Relaxed structures: Ag3Sn with Cu on 4 of 18 Ag sites and Pb on 1 of 6 Sn sites

The cell and atoms relaxed within their starting symmetry. The learned potential PET-MAD chose the sites of any additives.

The crystal (Ag14Cu4PbSn5), relaxed in r2SCAN:
24
Lattice="6.9678 0.0086 -0.0217 3.2096 6.9049 0.0606 0.5374 1.6645 9.0071" pbc="T T T"
Ag 4.424 5.103 0.276
Ag 2.29 3.195 0.473
Pb 6.362 2.878 0.906
Ag 4.074 1.025 1.261
Ag 1.277 0.671 1.791
Sn 9.18 5.767 2.11
Ag 6.353 5.461 2.619
Ag 4.115 3.582 2.788
Ag 8.255 3.223 3.303
Ag 6.031 1.309 3.717
Sn 3.166 1.11 4.119
Ag 4.143 6.13 4.362
Cu 8.206 5.786 4.814
Sn 6.124 3.888 5.107
Ag 3.037 3.731 5.497
Cu 0.909 1.795 5.767
Cu 4.966 1.594 6.245
Ag 6.121 6.518 6.591
Sn 2.917 6.374 6.915
Cu 7.885 4.413 7.113
Ag 4.956 4.132 7.692
Sn 2.705 2.288 7.918
Ag 6.824 2.024 8.27
Ag 7.838 7.129 8.776
